Relaxed surfaces of AgSn4Se8 (R-3m)

Miller indices refer to the conventional cell with roughly a = 7.8 Å, c = 20.3 Å. A slab's termination, or an adsorbate's site, needn't be the most stable one. Unless it was free, the lattice is the bulk crystal's, which may come from another functional.

A (0001) slab with N added as an adsorbate (4 Ag, 1 N, 32 Se and 16 Sn atoms), relaxed in RPBE with the first 43 atoms held:
53
Lattice="7.9343 0 0 0 13.7427 0 0 0 28.4237" pbc="T T F"
Ag 0 0.005 6.411
Se 1.971 1.136 7.832
Se 5.963 1.136 7.832
Se 3.967 11.449 7.846
Se 0 11.466 7.831
Se 0 4.589 7.858
Se 3.967 4.628 7.863
Se 2.006 7.998 7.852
Se 5.929 7.998 7.852
Sn 0 2.311 9.448
Sn 1.993 5.74 9.437
Sn 5.941 5.74 9.437
Sn 3.967 9.149 9.433
Sn 3.967 2.376 9.52
Sn 0 9.087 9.453
Sn 2 12.585 9.453
Sn 5.934 12.585 9.453
Se 0 0.001 11
Se 3.967 6.876 11.033
Se 1.897 3.488 11.093
Se 6.037 3.488 11.093
Se 0 6.8 11.078
Se 2.042 10.343 11.063
Se 5.893 10.343 11.063
Se 3.967 13.642 11.084
Ag 3.967 11.451 12.909
Ag 0 4.582 13.015
Se 0 2.391 14.84
Se 3.967 9.233 14.845
Se 2.07 12.545 14.831
Se 5.865 12.545 14.831
Se 3.967 2.289 14.924
Se 1.925 5.69 14.86
Se 6.009 5.69 14.86
Se 0 9.157 14.891
Sn 0 13.657 16.404
Sn 1.967 3.448 16.471
Sn 5.967 3.448 16.471
Sn 0 6.884 16.49
Sn 3.967 6.946 16.471
Sn 1.974 10.294 16.487
Sn 5.96 10.294 16.487
Sn 3.967 13.723 16.476
N 1.984 0.254 17.549
Se 5.962 8.058 18.047
Se 7.9 11.422 18.04
Se 5.942 1.166 18.105
Se 4.018 4.664 18.061
Se 7.86 4.696 18.082
Se 1.965 8.033 18.062
Se 3.995 11.401 18.057
Se 1.711 1.72 18.588
Ag 4.069 2.36 19.512

A (0001) slab with N added as an adsorbate (4 Ag, 1 N, 32 Se and 16 Sn atoms), relaxed in RPBE with the first 43 atoms held:
53
Lattice="7.9343 0 0 0 13.7427 0 0 0 28.4237" pbc="T T F"
Ag 0 0.005 6.411
Se 1.971 1.136 7.832
Se 5.963 1.136 7.832
Se 3.967 11.449 7.846
Se 0 11.466 7.831
Se 0 4.589 7.858
Se 3.967 4.628 7.863
Se 2.006 7.998 7.852
Se 5.929 7.998 7.852
Sn 0 2.311 9.448
Sn 1.993 5.74 9.437
Sn 5.941 5.74 9.437
Sn 3.967 9.149 9.433
Sn 3.967 2.376 9.52
Sn 0 9.087 9.453
Sn 2 12.585 9.453
Sn 5.934 12.585 9.453
Se 0 0.001 11
Se 3.967 6.876 11.033
Se 1.897 3.488 11.093
Se 6.037 3.488 11.093
Se 0 6.8 11.078
Se 2.042 10.343 11.063
Se 5.893 10.343 11.063
Se 3.967 13.642 11.084
Ag 3.967 11.451 12.909
Ag 0 4.582 13.015
Se 0 2.391 14.84
Se 3.967 9.233 14.845
Se 2.07 12.545 14.831
Se 5.865 12.545 14.831
Se 3.967 2.289 14.924
Se 1.925 5.69 14.86
Se 6.009 5.69 14.86
Se 0 9.157 14.891
Sn 0 13.657 16.404
Sn 1.967 3.448 16.471
Sn 5.967 3.448 16.471
Sn 0 6.884 16.49
Sn 3.967 6.946 16.471
Sn 1.974 10.294 16.487
Sn 5.96 10.294 16.487
Sn 3.967 13.723 16.476
Se 0 4.638 18.048
Se 1.898 1.267 18.059
Se 6.036 1.267 18.059
Se 3.967 4.575 18.072
Se 1.947 7.958 18.067
Se 5.988 7.958 18.067
Se 0 11.48 18.076
Se 3.967 10.992 18.324
N 3.967 12.748 18.353
Ag 3.967 2.21 19.446

A (0001) slab (4 Ag, 32 Se and 16 Sn atoms), relaxed in RPBE with the first 43 atoms held:
52
Lattice="7.9343 0 0 0 13.7427 0 0 0 28.4237" pbc="T T F"
Ag 0 0.005 6.411
Se 1.971 1.136 7.832
Se 5.963 1.136 7.832
Se 3.967 11.449 7.846
Se 0 11.466 7.831
Se 0 4.589 7.858
Se 3.967 4.628 7.863
Se 2.006 7.998 7.852
Se 5.929 7.998 7.852
Sn 0 2.311 9.448
Sn 1.993 5.74 9.437
Sn 5.941 5.74 9.437
Sn 3.967 9.149 9.433
Sn 3.967 2.376 9.52
Sn 0 9.087 9.453
Sn 2 12.585 9.453
Sn 5.934 12.585 9.453
Se 0 0.001 11
Se 3.967 6.876 11.033
Se 1.897 3.488 11.093
Se 6.037 3.488 11.093
Se 0 6.8 11.078
Se 2.042 10.343 11.063
Se 5.893 10.343 11.063
Se 3.967 13.642 11.084
Ag 3.967 11.451 12.909
Ag 0 4.582 13.015
Se 0 2.391 14.84
Se 3.967 9.233 14.845
Se 2.07 12.545 14.831
Se 5.865 12.545 14.831
Se 3.967 2.289 14.924
Se 1.925 5.69 14.86
Se 6.009 5.69 14.86
Se 0 9.157 14.891
Sn 0 13.657 16.404
Sn 1.967 3.448 16.471
Sn 5.967 3.448 16.471
Sn 0 6.884 16.49
Sn 3.967 6.946 16.471
Sn 1.974 10.294 16.487
Sn 5.96 10.294 16.487
Sn 3.967 13.723 16.476
Se 1.997 1.151 18.089
Se 5.939 1.15 18.09
Se 0 4.583 18.078
Se 3.966 4.565 18.093
Se 1.961 8.033 18.072
Se 5.973 8.033 18.072
Se 0 11.408 18.061
Se 3.968 11.446 18.065
Ag 3.964 2.28 19.515

A (0001) slab with H added as an adsorbate (4 Ag, 1 H, 32 Se and 16 Sn atoms), relaxed in RPBE with the first 43 atoms held:
53
Lattice="7.9343 0 0 0 13.7427 0 0 0 28.4237" pbc="T T F"
Ag 0 0.005 6.411
Se 1.971 1.136 7.832
Se 5.963 1.136 7.832
Se 3.967 11.449 7.846
Se 0 11.466 7.831
Se 0 4.589 7.858
Se 3.967 4.628 7.863
Se 2.006 7.998 7.852
Se 5.929 7.998 7.852
Sn 0 2.311 9.448
Sn 1.993 5.74 9.437
Sn 5.941 5.74 9.437
Sn 3.967 9.149 9.433
Sn 3.967 2.376 9.52
Sn 0 9.087 9.453
Sn 2 12.585 9.453
Sn 5.934 12.585 9.453
Se 0 0.001 11
Se 3.967 6.876 11.033
Se 1.897 3.488 11.093
Se 6.037 3.488 11.093
Se 0 6.8 11.078
Se 2.042 10.343 11.063
Se 5.893 10.343 11.063
Se 3.967 13.642 11.084
Ag 3.967 11.451 12.909
Ag 0 4.582 13.015
Se 0 2.391 14.84
Se 3.967 9.233 14.845
Se 2.07 12.545 14.831
Se 5.865 12.545 14.831
Se 3.967 2.289 14.924
Se 1.925 5.69 14.86
Se 6.009 5.69 14.86
Se 0 9.157 14.891
Sn 0 13.657 16.404
Sn 1.967 3.448 16.471
Sn 5.967 3.448 16.471
Sn 0 6.884 16.49
Sn 3.967 6.946 16.471
Sn 1.974 10.294 16.487
Sn 5.96 10.294 16.487
Sn 3.967 13.723 16.476
Se 2.018 1.181 18.119
Se 5.917 1.181 18.119
Se 0 4.59 18.077
Se 3.967 4.604 18.079
Se 1.966 8.002 18.08
Se 5.969 8.002 18.08
Se 3.967 11.458 18.079
Se 0 11.278 18.346
H 0 9.839 18.803
Ag 3.967 2.323 19.524

A (0001) slab with H added as an adsorbate (4 Ag, 1 H, 32 Se and 16 Sn atoms), relaxed in RPBE with the first 43 atoms held:
53
Lattice="7.9343 0 0 0 13.7427 0 0 0 28.4237" pbc="T T F"
Ag 0 0.005 6.411
Se 1.971 1.136 7.832
Se 5.963 1.136 7.832
Se 3.967 11.449 7.846
Se 0 11.466 7.831
Se 0 4.589 7.858
Se 3.967 4.628 7.863
Se 2.006 7.998 7.852
Se 5.929 7.998 7.852
Sn 0 2.311 9.448
Sn 1.993 5.74 9.437
Sn 5.941 5.74 9.437
Sn 3.967 9.149 9.433
Sn 3.967 2.376 9.52
Sn 0 9.087 9.453
Sn 2 12.585 9.453
Sn 5.934 12.585 9.453
Se 0 0.001 11
Se 3.967 6.876 11.033
Se 1.897 3.488 11.093
Se 6.037 3.488 11.093
Se 0 6.8 11.078
Se 2.042 10.343 11.063
Se 5.893 10.343 11.063
Se 3.967 13.642 11.084
Ag 3.967 11.451 12.909
Ag 0 4.582 13.015
Se 0 2.391 14.84
Se 3.967 9.233 14.845
Se 2.07 12.545 14.831
Se 5.865 12.545 14.831
Se 3.967 2.289 14.924
Se 1.925 5.69 14.86
Se 6.009 5.69 14.86
Se 0 9.157 14.891
Sn 0 13.657 16.404
Sn 1.967 3.448 16.471
Sn 5.967 3.448 16.471
Sn 0 6.884 16.49
Sn 3.967 6.946 16.471
Sn 1.974 10.294 16.487
Sn 5.96 10.294 16.487
Sn 3.967 13.723 16.476
Se 0 11.483 18.046
Se 1.979 1.126 18.072
Se 5.955 1.126 18.072
Se 3.967 4.5 18.143
Se 0 4.571 18.088
Se 3.967 11.439 18.066
Se 1.762 8.153 18.251
Se 6.172 8.153 18.251
H 0 8.472 18.518
Ag 3.967 2.239 19.52

A (0001) slab with OH added as an adsorbate (4 Ag, 1 H, 1 O, 32 Se and 16 Sn atoms), relaxed in RPBE with the first 43 atoms held:
54
Lattice="7.9343 0 0 0 13.7427 0 0 0 28.4237" pbc="T T F"
Ag 0 0.005 6.411
Se 1.971 1.136 7.832
Se 5.963 1.136 7.832
Se 3.967 11.449 7.846
Se 0 11.466 7.831
Se 0 4.589 7.858
Se 3.967 4.628 7.863
Se 2.006 7.998 7.852
Se 5.929 7.998 7.852
Sn 0 2.311 9.448
Sn 1.993 5.74 9.437
Sn 5.941 5.74 9.437
Sn 3.967 9.149 9.433
Sn 3.967 2.376 9.52
Sn 0 9.087 9.453
Sn 2 12.585 9.453
Sn 5.934 12.585 9.453
Se 0 0.001 11
Se 3.967 6.876 11.033
Se 1.897 3.488 11.093
Se 6.037 3.488 11.093
Se 0 6.8 11.078
Se 2.042 10.343 11.063
Se 5.893 10.343 11.063
Se 3.967 13.642 11.084
Ag 3.967 11.451 12.909
Ag 0 4.582 13.015
Se 0 2.391 14.84
Se 3.967 9.233 14.845
Se 2.07 12.545 14.831
Se 5.865 12.545 14.831
Se 3.967 2.289 14.924
Se 1.925 5.69 14.86
Se 6.009 5.69 14.86
Se 0 9.157 14.891
Sn 0 13.657 16.404
Sn 1.967 3.448 16.471
Sn 5.967 3.448 16.471
Sn 0 6.884 16.49
Sn 3.967 6.946 16.471
Sn 1.974 10.294 16.487
Sn 5.96 10.294 16.487
Sn 3.967 13.723 16.476
Se 3.963 4.598 18.032
Se 5.934 1.145 18.062
Se 2.101 1.196 18.107
Se 7.932 4.587 18.069
Se 1.975 8.033 18.058
Se 5.964 8.042 18.058
Se 0.009 11.399 18.058
Se 3.968 11.436 18.056
Ag 3.84 2.133 19.766
O 4.717 2.902 21.458
H 5.226 2.209 21.915

A (0001) slab with C added as an adsorbate (4 Ag, 1 C, 32 Se and 16 Sn atoms), relaxed in RPBE with the first 43 atoms held:
53
Lattice="7.9343 0 0 0 13.7427 0 0 0 28.4237" pbc="T T F"
Ag 0 0.005 6.411
Se 1.971 1.136 7.832
Se 5.963 1.136 7.832
Se 3.967 11.449 7.846
Se 0 11.466 7.831
Se 0 4.589 7.858
Se 3.967 4.628 7.863
Se 2.006 7.998 7.852
Se 5.929 7.998 7.852
Sn 0 2.311 9.448
Sn 1.993 5.74 9.437
Sn 5.941 5.74 9.437
Sn 3.967 9.149 9.433
Sn 3.967 2.376 9.52
Sn 0 9.087 9.453
Sn 2 12.585 9.453
Sn 5.934 12.585 9.453
Se 0 0.001 11
Se 3.967 6.876 11.033
Se 1.897 3.488 11.093
Se 6.037 3.488 11.093
Se 0 6.8 11.078
Se 2.042 10.343 11.063
Se 5.893 10.343 11.063
Se 3.967 13.642 11.084
Ag 3.967 11.451 12.909
Ag 0 4.582 13.015
Se 0 2.391 14.84
Se 3.967 9.233 14.845
Se 2.07 12.545 14.831
Se 5.865 12.545 14.831
Se 3.967 2.289 14.924
Se 1.925 5.69 14.86
Se 6.009 5.69 14.86
Se 0 9.157 14.891
Sn 0 13.657 16.404
Sn 1.967 3.448 16.471
Sn 5.967 3.448 16.471
Sn 0 6.884 16.49
Sn 3.967 6.946 16.471
Sn 1.974 10.294 16.487
Sn 5.96 10.294 16.487
Sn 3.967 13.723 16.476
C 0 11.32 17.581
Se 2.011 1.177 18.102
Se 5.923 1.177 18.102
Se 0 4.587 18.067
Se 3.967 4.586 18.069
Se 1.979 7.957 18.079
Se 5.955 7.957 18.079
Se 3.967 11.495 18.104
Se 0 11.42 19.355
Ag 3.967 2.308 19.522

A (0001) slab with C added as an adsorbate (4 Ag, 1 C, 32 Se and 16 Sn atoms), relaxed in RPBE with the first 43 atoms held:
53
Lattice="7.9343 0 0 0 13.7427 0 0 0 28.4237" pbc="T T F"
Ag 0 0.005 6.411
Se 1.971 1.136 7.832
Se 5.963 1.136 7.832
Se 3.967 11.449 7.846
Se 0 11.466 7.831
Se 0 4.589 7.858
Se 3.967 4.628 7.863
Se 2.006 7.998 7.852
Se 5.929 7.998 7.852
Sn 0 2.311 9.448
Sn 1.993 5.74 9.437
Sn 5.941 5.74 9.437
Sn 3.967 9.149 9.433
Sn 3.967 2.376 9.52
Sn 0 9.087 9.453
Sn 2 12.585 9.453
Sn 5.934 12.585 9.453
Se 0 0.001 11
Se 3.967 6.876 11.033
Se 1.897 3.488 11.093
Se 6.037 3.488 11.093
Se 0 6.8 11.078
Se 2.042 10.343 11.063
Se 5.893 10.343 11.063
Se 3.967 13.642 11.084
Ag 3.967 11.451 12.909
Ag 0 4.582 13.015
Se 0 2.391 14.84
Se 3.967 9.233 14.845
Se 2.07 12.545 14.831
Se 5.865 12.545 14.831
Se 3.967 2.289 14.924
Se 1.925 5.69 14.86
Se 6.009 5.69 14.86
Se 0 9.157 14.891
Sn 0 13.657 16.404
Sn 1.967 3.448 16.471
Sn 5.967 3.448 16.471
Sn 0 6.884 16.49
Sn 3.967 6.946 16.471
Sn 1.974 10.294 16.487
Sn 5.96 10.294 16.487
Sn 3.967 13.723 16.476
Se 5.947 1.051 18.021
Se 4.005 11.381 18.036
Se 7.933 11.415 18.037
Se 1.938 8.056 18.11
Se 6.011 8.075 18.078
Se 2.045 0.612 18.283
C 6.226 4.404 18.486
Se 0.016 5.019 18.677
Ag 3.386 2.644 19.047
Se 5.035 4.367 19.882

A (0001) slab with C added as an adsorbate (4 Ag, 1 C, 32 Se and 16 Sn atoms), relaxed in RPBE with the first 43 atoms held:
53
Lattice="7.9343 0 0 0 13.7427 0 0 0 28.4237" pbc="T T F"
Ag 0 0.005 6.411
Se 1.971 1.136 7.832
Se 5.963 1.136 7.832
Se 3.967 11.449 7.846
Se 0 11.466 7.831
Se 0 4.589 7.858
Se 3.967 4.628 7.863
Se 2.006 7.998 7.852
Se 5.929 7.998 7.852
Sn 0 2.311 9.448
Sn 1.993 5.74 9.437
Sn 5.941 5.74 9.437
Sn 3.967 9.149 9.433
Sn 3.967 2.376 9.52
Sn 0 9.087 9.453
Sn 2 12.585 9.453
Sn 5.934 12.585 9.453
Se 0 0.001 11
Se 3.967 6.876 11.033
Se 1.897 3.488 11.093
Se 6.037 3.488 11.093
Se 0 6.8 11.078
Se 2.042 10.343 11.063
Se 5.893 10.343 11.063
Se 3.967 13.642 11.084
Ag 3.967 11.451 12.909
Ag 0 4.582 13.015
Se 0 2.391 14.84
Se 3.967 9.233 14.845
Se 2.07 12.545 14.831
Se 5.865 12.545 14.831
Se 3.967 2.289 14.924
Se 1.925 5.69 14.86
Se 6.009 5.69 14.86
Se 0 9.157 14.891
Sn 0 13.657 16.404
Sn 1.967 3.448 16.471
Sn 5.967 3.448 16.471
Sn 0 6.884 16.49
Sn 3.967 6.946 16.471
Sn 1.974 10.294 16.487
Sn 5.96 10.294 16.487
Sn 3.967 13.723 16.476
Se 3.983 4.561 18.031
Se 5.96 7.999 18.043
Se 7.895 4.605 18.063
Se 1.984 7.699 18.15
Se 1.508 1.495 18.338
Se 4.326 11.336 18.588
Se 7.592 11.456 18.564
C 5.919 12.144 19.196
Ag 3.621 0.745 19.512
Se 5.875 13.607 20.326

A (0001) slab with O added as an adsorbate (4 Ag, 1 O, 32 Se and 16 Sn atoms), relaxed in RPBE with the first 43 atoms held:
53
Lattice="7.9343 0 0 0 13.7427 0 0 0 28.4237" pbc="T T F"
Ag 0 0.005 6.411
Se 1.971 1.136 7.832
Se 5.963 1.136 7.832
Se 3.967 11.449 7.846
Se 0 11.466 7.831
Se 0 4.589 7.858
Se 3.967 4.628 7.863
Se 2.006 7.998 7.852
Se 5.929 7.998 7.852
Sn 0 2.311 9.448
Sn 1.993 5.74 9.437
Sn 5.941 5.74 9.437
Sn 3.967 9.149 9.433
Sn 3.967 2.376 9.52
Sn 0 9.087 9.453
Sn 2 12.585 9.453
Sn 5.934 12.585 9.453
Se 0 0.001 11
Se 3.967 6.876 11.033
Se 1.897 3.488 11.093
Se 6.037 3.488 11.093
Se 0 6.8 11.078
Se 2.042 10.343 11.063
Se 5.893 10.343 11.063
Se 3.967 13.642 11.084
Ag 3.967 11.451 12.909
Ag 0 4.582 13.015
Se 0 2.391 14.84
Se 3.967 9.233 14.845
Se 2.07 12.545 14.831
Se 5.865 12.545 14.831
Se 3.967 2.289 14.924
Se 1.925 5.69 14.86
Se 6.009 5.69 14.86
Se 0 9.157 14.891
Sn 0 13.657 16.404
Sn 1.967 3.448 16.471
Sn 5.967 3.448 16.471
Sn 0 6.884 16.49
Sn 3.967 6.946 16.471
Sn 1.974 10.294 16.487
Sn 5.96 10.294 16.487
Sn 3.967 13.723 16.476
O 2.145 0.256 17.657
Se 3.99 4.648 18.041
Se 7.892 4.656 18.086
Se 1.965 8.02 18.06
Se 5.968 8.044 18.051
Se 4.002 11.407 18.052
Se 7.919 11.359 18.069
Se 5.798 1.174 18.159
Se 1.62 1.745 18.575
Ag 3.96 2.375 19.552

A (0001) slab with O added as an adsorbate (4 Ag, 1 O, 32 Se and 16 Sn atoms), relaxed in RPBE with the first 43 atoms held:
53
Lattice="7.9343 0 0 0 13.7427 0 0 0 28.4237" pbc="T T F"
Ag 0 0.005 6.411
Se 1.971 1.136 7.832
Se 5.963 1.136 7.832
Se 3.967 11.449 7.846
Se 0 11.466 7.831
Se 0 4.589 7.858
Se 3.967 4.628 7.863
Se 2.006 7.998 7.852
Se 5.929 7.998 7.852
Sn 0 2.311 9.448
Sn 1.993 5.74 9.437
Sn 5.941 5.74 9.437
Sn 3.967 9.149 9.433
Sn 3.967 2.376 9.52
Sn 0 9.087 9.453
Sn 2 12.585 9.453
Sn 5.934 12.585 9.453
Se 0 0.001 11
Se 3.967 6.876 11.033
Se 1.897 3.488 11.093
Se 6.037 3.488 11.093
Se 0 6.8 11.078
Se 2.042 10.343 11.063
Se 5.893 10.343 11.063
Se 3.967 13.642 11.084
Ag 3.967 11.451 12.909
Ag 0 4.582 13.015
Se 0 2.391 14.84
Se 3.967 9.233 14.845
Se 2.07 12.545 14.831
Se 5.865 12.545 14.831
Se 3.967 2.289 14.924
Se 1.925 5.69 14.86
Se 6.009 5.69 14.86
Se 0 9.157 14.891
Sn 0 13.657 16.404
Sn 1.967 3.448 16.471
Sn 5.967 3.448 16.471
Sn 0 6.884 16.49
Sn 3.967 6.946 16.471
Sn 1.974 10.294 16.487
Sn 5.96 10.294 16.487
Sn 3.967 13.723 16.476
O 2.628 8.515 17.581
Se 2.001 1.136 18.084
Se 5.915 1.13 18.082
Se 7.863 4.498 18.079
Se 3.943 4.569 18.106
Se 5.892 8.01 18.053
Se 0.047 11.317 18.082
Se 3.978 11.489 18.057
Se 1.432 7.573 18.61
Ag 3.961 2.281 19.509

A (0001) slab with CO added as an adsorbate (4 Ag, 1 C, 1 O, 32 Se and 16 Sn atoms), relaxed in RPBE with the first 43 atoms held:
54
Lattice="7.9343 0 0 0 13.7427 0 0 0 28.4237" pbc="T T F"
Ag 0 0.005 6.411
Se 1.971 1.136 7.832
Se 5.963 1.136 7.832
Se 3.967 11.449 7.846
Se 0 11.466 7.831
Se 0 4.589 7.858
Se 3.967 4.628 7.863
Se 2.006 7.998 7.852
Se 5.929 7.998 7.852
Sn 0 2.311 9.448
Sn 1.993 5.74 9.437
Sn 5.941 5.74 9.437
Sn 3.967 9.149 9.433
Sn 3.967 2.376 9.52
Sn 0 9.087 9.453
Sn 2 12.585 9.453
Sn 5.934 12.585 9.453
Se 0 0.001 11
Se 3.967 6.876 11.033
Se 1.897 3.488 11.093
Se 6.037 3.488 11.093
Se 0 6.8 11.078
Se 2.042 10.343 11.063
Se 5.893 10.343 11.063
Se 3.967 13.642 11.084
Ag 3.967 11.451 12.909
Ag 0 4.582 13.015
Se 0 2.391 14.84
Se 3.967 9.233 14.845
Se 2.07 12.545 14.831
Se 5.865 12.545 14.831
Se 3.967 2.289 14.924
Se 1.925 5.69 14.86
Se 6.009 5.69 14.86
Se 0 9.157 14.891
Sn 0 13.657 16.404
Sn 1.967 3.448 16.471
Sn 5.967 3.448 16.471
Sn 0 6.884 16.49
Sn 3.967 6.946 16.471
Sn 1.974 10.294 16.487
Sn 5.96 10.294 16.487
Sn 3.967 13.723 16.476
Se 2.038 1.176 18.091
Se 5.9 1.174 18.088
Se 3.968 4.523 18.089
Se 0 4.583 18.076
Se 1.959 8.034 18.074
Se 5.975 8.034 18.074
Se 0 11.4 18.066
Se 3.967 11.445 18.064
Ag 3.969 2.275 19.698
C 4.009 2.267 21.791
O 4.05 2.236 22.932

A (0001) slab with Se8Sn4 beyond the crystal's formula (1 Ag, 16 Se and 8 Sn atoms), relaxed in r2SCAN+rVV10:
25
Lattice="7.7402 0 0 -3.8701 6.7032 0 0 0 24.097" pbc="T T F"
Se 1.91 1.103 7.233
Se 5.83 1.103 7.233
Se 3.87 4.497 7.233
Se 0 4.469 7.257
Sn 3.87 2.234 8.725
Sn 0 2.227 8.809
Sn -1.941 5.589 8.809
Sn 1.941 5.589 8.809
Se 0 0 10.39
Se -1.922 3.359 10.391
Se 1.922 3.359 10.391
Se 0 6.688 10.391
Ag 0 4.469 12.048
Se 0 2.249 13.706
Se 3.87 2.234 13.707
Se -1.922 5.579 13.706
Se 1.922 5.579 13.706
Sn 3.87 0.007 15.288
Sn 1.941 3.348 15.288
Sn 5.799 3.348 15.288
Sn 0 0 15.372
Se 0 4.469 16.84
Se 1.96 1.132 16.864
Se 5.78 1.132 16.864
Se 3.87 4.44 16.864

A (0001) slab (4 Ag, 32 Se and 16 Sn atoms), relaxed in r2SCAN+rVV10:
52
Lattice="7.7402 0 0 0 13.4064 0 0 0 27.4035" pbc="T T F"
Ag 0 13.405 7.458
Se 1.923 1.108 8.846
Se 5.817 1.108 8.846
Se 0 4.483 8.899
Se 3.87 4.532 8.874
Se 1.963 7.806 8.87
Se 5.777 7.806 8.87
Se 0 11.178 8.852
Se 3.87 11.168 8.889
Sn 0 8.878 10.404
Sn 0 2.25 10.456
Sn 3.87 2.309 10.457
Sn 1.949 5.605 10.451
Sn 5.791 5.605 10.451
Sn 3.87 8.925 10.456
Sn 1.948 12.28 10.47
Sn 5.792 12.28 10.47
Se 0 0.003 12.011
Se 0 6.701 12.043
Se 1.938 10.064 12.037
Se 5.802 10.064 12.037
Se 1.893 3.377 12.061
Se 5.847 3.377 12.061
Se 3.87 6.709 12.05
Se 3.87 13.347 12.066
Ag 0 4.469 13.702
Ag 3.87 11.172 13.702
Se 1.893 5.561 15.342
Se 5.847 5.561 15.342
Se 3.87 8.997 15.338
Se 0 2.237 15.36
Se 3.87 2.228 15.353
Se 0 8.934 15.393
Se 1.938 12.281 15.366
Se 5.802 12.281 15.366
Sn 3.87 0.012 16.948
Sn 3.87 6.629 16.946
Sn 0 6.688 16.947
Sn 1.948 10.064 16.933
Sn 5.792 10.064 16.933
Sn 0 0.06 17
Sn 1.949 3.332 16.953
Sn 5.791 3.332 16.953
Se 1.963 1.131 18.534
Se 5.777 1.131 18.534
Se 3.87 4.405 18.53
Se 0 4.454 18.505
Se 3.87 11.176 18.515
Se 1.923 7.83 18.558
Se 5.817 7.83 18.558
Se 0 11.166 18.551
Ag 0 8.939 19.946

A (0001) slab with Se14Sn8 beyond the crystal's formula (2 Ag, 30 Se and 16 Sn atoms), relaxed in r2SCAN+rVV10:
48
Lattice="7.7402 0 0 0 13.4064 0 0 0 24.097" pbc="T T F"
Se 3.804 4.621 7.105
Se 6.039 1.081 7.195
Se 7.676 4.418 7.243
Se 1.894 7.835 7.201
Se 5.754 7.858 7.168
Se 3.851 11.215 7.261
Se 7.736 11.216 7.263
Sn 3.737 2.179 8.399
Sn 5.699 5.626 8.733
Sn 7.687 8.93 8.695
Sn 1.879 5.591 8.753
Sn 3.844 8.924 8.781
Sn 5.803 12.3 8.825
Sn 7.45 2.365 9.031
Sn 1.943 12.129 9.027
Se 5.426 3.354 10.314
Se 7.669 6.687 10.325
Se 7.725 0.063 10.426
Se 1.751 3.393 10.394
Se 3.804 6.706 10.352
Se 5.804 10.023 10.362
Se 1.861 9.924 10.451
Se 3.915 13.314 10.489
Ag 0 4.469 12.048
Ag 3.87 11.172 12.048
Se 3.825 9.03 13.608
Se 5.879 12.42 13.646
Se 3.936 2.231 13.745
Se 5.99 5.545 13.703
Se 0.015 8.874 13.671
Se 1.936 12.321 13.735
Se 0.071 2.251 13.772
Se 2.314 5.583 13.783
Sn 0.29 6.573 15.066
Sn 5.797 10.215 15.07
Sn 3.896 0.013 15.316
Sn 5.862 3.347 15.344
Sn 1.937 10.044 15.272
Sn 0.053 0.008 15.402
Sn 2.041 3.312 15.364
Sn 4.003 6.758 15.698
Se 0.004 11.128 16.834
Se 3.89 11.129 16.836
Se 1.986 1.08 16.929
Se 5.846 1.103 16.896
Se 0.064 4.52 16.854
Se 1.701 7.857 16.902
Se 3.937 4.316 16.992

A (02-21) slab (8 Ag, 64 Se and 32 Sn atoms), relaxed in r2SCAN+rVV10:
104
Lattice="13.7499 0 0 4.3572 14.8546 0 0 0 27.6128" pbc="T T F"
Se 12.375 2.366 7.676
Se 13.507 6.173 7.671
Se 14.607 9.772 7.701
Se 6.479 6.12 7.77
Se 8.686 13.589 7.788
Se 15.887 13.549 7.917
Se 5.622 2.416 7.977
Se 7.777 9.821 7.98
Sn 11.771 4.627 8.833
Sn 13.915 12.007 8.83
Sn 10.653 0.957 8.995
Sn 5.852 8.289 9.05
Sn 12.85 8.326 8.966
Sn 3.724 0.935 9.073
Sn 4.768 4.682 9.1
Sn 6.994 12.108 9.086
Se 12.625 14.53 9.522
Se 9.321 3.316 9.574
Se 10.436 7.057 9.57
Se 11.478 10.68 9.565
Se 2.461 3.331 9.687
Se 3.485 7.037 9.726
Se 4.638 10.784 9.671
Se 5.685 14.458 9.724
Ag 7.01 1.989 10.279
Ag 9.17 9.387 10.277
Ag 17.112 13.124 10.347
Se 12.643 4.394 11.336
Se 11.573 0.627 11.426
Se 13.732 8.067 11.425
Se 14.787 11.785 11.352
Se 4.722 0.65 11.494
Se 5.8 4.334 11.489
Se 6.891 8.075 11.462
Se 7.982 11.76 11.491
Sn 10.298 3.077 12.1
Sn 11.42 6.729 12.079
Sn 12.463 10.433 12.096
Sn 13.576 14.165 12.078
Sn 3.506 3.008 12.245
Sn 4.549 6.737 12.22
Sn 5.684 10.418 12.226
Sn 6.754 14.16 12.242
Se 8.053 1.639 12.804
Se 10.248 9.073 12.806
Se 9.175 5.42 12.903
Se 11.357 12.809 12.854
Se 1.248 1.705 13.038
Se 2.315 5.329 13.019
Se 3.418 9.131 13.031
Se 4.454 12.748 12.95
Ag 13.763 4.04 13.784
Ag 15.915 11.454 13.829
Se 12.511 6.363 14.582
Se 13.613 10.164 14.594
Se 14.681 13.788 14.575
Se 11.475 2.746 14.663
Se 6.754 10.074 14.71
Se 4.571 2.685 14.759
Se 5.68 6.421 14.807
Se 7.876 13.855 14.809
Sn 9.174 1.333 15.371
Sn 10.244 5.075 15.387
Sn 11.379 8.756 15.393
Sn 12.423 12.485 15.368
Sn 2.352 1.328 15.535
Sn 3.465 5.061 15.517
Sn 4.508 8.765 15.534
Sn 5.63 12.417 15.513
Se 7.946 3.734 16.122
Se 10.128 11.16 16.124
Se 11.207 14.844 16.119
Se 13.748 0.012 16.186
Se 2.196 7.427 16.188
Se 9.038 7.419 16.15
Se 1.142 3.709 16.26
Se 3.285 11.1 16.276
Ag 12.566 2.369 17.266
Ag 6.758 6.107 17.336
Ag 8.919 13.505 17.334
Se 10.243 1.036 17.889
Se 11.291 4.709 17.942
Se 12.443 8.457 17.887
Se 13.467 12.163 17.925
Se 4.45 4.813 18.048
Se 5.492 8.436 18.043
Se 6.607 12.178 18.039
Se 3.304 0.964 18.091
Sn 8.934 3.386 18.527
Sn 11.161 10.812 18.512
Sn 12.205 14.558 18.54
Sn 3.078 7.168 18.647
Sn 10.076 7.204 18.563
Sn 5.275 14.536 18.617
Sn 2.014 3.487 18.782
Sn 4.158 10.867 18.78
Se 8.152 5.672 19.633
Se 10.306 13.077 19.636
Se 13.792 1.944 19.696
Se 7.243 1.905 19.825
Se 9.449 9.374 19.843
Se 15.071 5.721 19.912
Se 16.172 9.321 19.941
Se 17.304 13.128 19.937
